Relaxed structures: In0.5625Ga0.4375Sb/In0.5Ga0.5Sb on In0.0625Ga0.9375Sb(001)

Each layer is strained to the substrate's lattice, and an alloy is one quasirandom cell.

Bulk In0.5625Ga0.4375Sb, strained in its (001) plane (7 Ga, 9 In and 16 Sb atoms), relaxed in r2SCAN+rVV10:
32
Lattice="8.6762 0 0 0 8.6762 0 0 0 13.0967" pbc="T T T"
Ga 4.386 4.381 0.873
In 8.646 4.372 0.867
In 4.375 8.641 0.872
In 8.634 8.627 0.872
Sb 2.263 4.435 2.428
Sb 6.429 4.342 2.541
Sb 2.166 8.568 2.565
Sb 6.504 0.005 2.677
In 2.179 2.214 4.116
Ga 6.487 2.223 4.128
Ga 2.186 6.448 4.111
Ga 6.492 6.462 4.119
Sb 0 6.41 5.623
Sb 4.339 6.425 5.647
Sb 8.572 2.267 5.732
Sb 4.433 2.259 5.755
Ga 4.373 4.38 7.306
Ga 8.638 4.378 7.304
In 4.374 8.644 7.32
In 8.633 8.641 7.319
Sb 2.17 4.345 8.772
Sb 6.504 4.433 8.89
Sb 2.177 0.008 8.984
Sb 6.49 8.573 9.101
In 2.2 2.243 10.615
In 6.484 2.227 10.62
In 2.193 6.445 10.611
Ga 6.482 6.438 10.612
Sb 8.575 6.486 12.183
Sb 0.006 2.172 12.303
Sb 4.44 6.405 12.28
Sb 4.342 2.276 12.401

Bulk In0.5Ga0.5Sb, strained in its (001) plane (8 Ga, 8 In and 16 Sb atoms), relaxed in r2SCAN+rVV10:
32
Lattice="8.6762 0 0 0 8.6762 0 0 0 12.986" pbc="T T T"
Ga 4.369 4.368 0.758
Ga 8.636 4.378 0.752
Ga 4.38 8.636 0.763
In 8.644 8.645 0.765
Sb 2.164 4.342 2.212
Sb 2.277 0.002 2.324
Sb 6.502 4.433 2.326
Sb 6.406 8.578 2.437
In 2.213 2.211 4.006
In 6.468 2.203 4.012
In 2.204 6.47 4.006
Ga 6.466 6.467 4
Sb 8.571 6.503 5.561
Sb 0.004 2.163 5.681
Sb 4.439 6.408 5.68
Sb 4.339 2.277 5.803
Ga 4.382 4.384 7.363
In 8.643 4.374 7.352
In 4.373 8.643 7.355
In 8.633 8.631 7.356
Sb 2.27 4.441 8.925
Sb 6.415 4.341 9.039
Sb 2.165 8.571 9.038
Sb 6.502 0.003 9.148
In 2.202 2.204 10.598
Ga 6.47 2.204 10.611
Ga 2.204 6.469 10.6
Ga 6.477 6.476 10.605
Sb 0.001 6.412 12.071
Sb 8.577 2.27 12.175
Sb 4.342 6.501 12.173
Sb 4.435 2.165 12.279

A superlattice of the two layers (23 Ga, 25 In and 48 Sb atoms), relaxed in r2SCAN:
96
Lattice="8.6762 0 0 0 8.6762 0 0 0 39.1241" pbc="T T T"
In 8.647 4.372 0.824
Ga 4.387 4.385 0.88
In 4.373 8.643 0.889
In 8.632 8.627 0.881
Sb 2.251 4.435 2.418
Sb 6.443 4.346 2.531
Sb 2.162 8.566 2.573
Sb 6.505 0.008 2.684
In 2.174 2.216 4.114
Ga 6.49 2.23 4.128
Ga 2.182 6.442 4.112
Ga 6.496 6.463 4.119
Sb -0.001 6.413 5.629
Sb 4.339 6.423 5.646
Sb 8.572 2.268 5.736
Sb 4.431 2.261 5.752
Ga 4.37 4.379 7.307
Ga 8.637 4.379 7.306
In 4.373 8.644 7.323
In 8.632 8.643 7.327
Sb 2.168 4.347 8.776
Sb 6.502 4.429 8.892
Sb 2.176 0.011 8.994
Sb 6.489 8.572 9.109
In 2.197 2.25 10.624
In 6.486 2.228 10.631
In 2.189 6.445 10.619
Ga 6.482 6.431 10.618
Sb 8.572 6.472 12.199
Sb 0.006 2.181 12.322
Sb 4.438 6.402 12.285
Sb 4.34 2.281 12.408
Ga 4.385 4.383 13.983
In 8.645 4.371 14.008
In 4.374 8.641 13.964
In 8.631 8.623 13.97
Sb 2.281 4.436 15.563
Sb 6.408 4.342 15.677
Sb 2.167 8.564 15.654
Sb 6.5 0.003 15.767
In 2.201 2.193 17.225
Ga 6.464 2.201 17.244
Ga 2.209 6.468 17.23
Ga 6.473 6.481 17.237
Sb 0.002 6.416 18.702
Sb 8.575 2.267 18.805
Sb 4.342 6.506 18.812
Sb 4.43 2.158 18.914
Ga 4.367 4.365 20.377
Ga 8.635 4.378 20.367
Ga 4.38 8.637 20.387
In 8.646 8.645 20.391
Sb 2.162 4.342 21.835
Sb 6.501 4.429 21.947
Sb 2.279 0.004 21.952
Sb 6.407 8.578 22.063
In 2.216 2.215 23.635
In 6.468 2.204 23.643
In 2.205 6.469 23.632
Ga 6.464 6.464 23.624
Sb 8.57 6.501 25.189
Sb 0.007 2.16 25.312
Sb 4.44 6.409 25.312
Sb 4.341 2.28 25.437
Ga 4.386 4.387 27.002
In 8.645 4.373 26.982
In 4.373 8.643 26.991
In 8.629 8.627 26.988
Sb 2.27 4.442 28.562
Sb 6.42 4.342 28.678
Sb 2.163 8.569 28.674
Sb 6.501 0.004 28.787
In 2.2 2.202 30.233
Ga 2.204 6.468 30.24
Ga 6.479 6.477 30.247
Ga 6.472 2.206 30.255
Sb 0.002 6.415 31.717
Sb 8.579 2.272 31.818
Sb 4.343 6.498 31.815
Sb 4.432 2.166 31.917
Ga 4.367 4.366 33.388
Ga 8.635 4.379 33.385
Ga 4.383 8.636 33.387
In 8.648 8.648 33.399
Sb 2.164 4.343 34.847
Sb 2.284 0.004 34.953
Sb 6.499 4.431 34.961
Sb 6.405 8.579 35.064
In 2.221 2.21 36.64
In 6.465 2.2 36.648
In 2.21 6.475 36.637
Ga 6.463 6.472 36.631
Sb 8.572 6.516 38.185
Sb 0.008 2.145 38.307
Sb 4.441 6.414 38.323
Sb 4.341 2.274 38.447
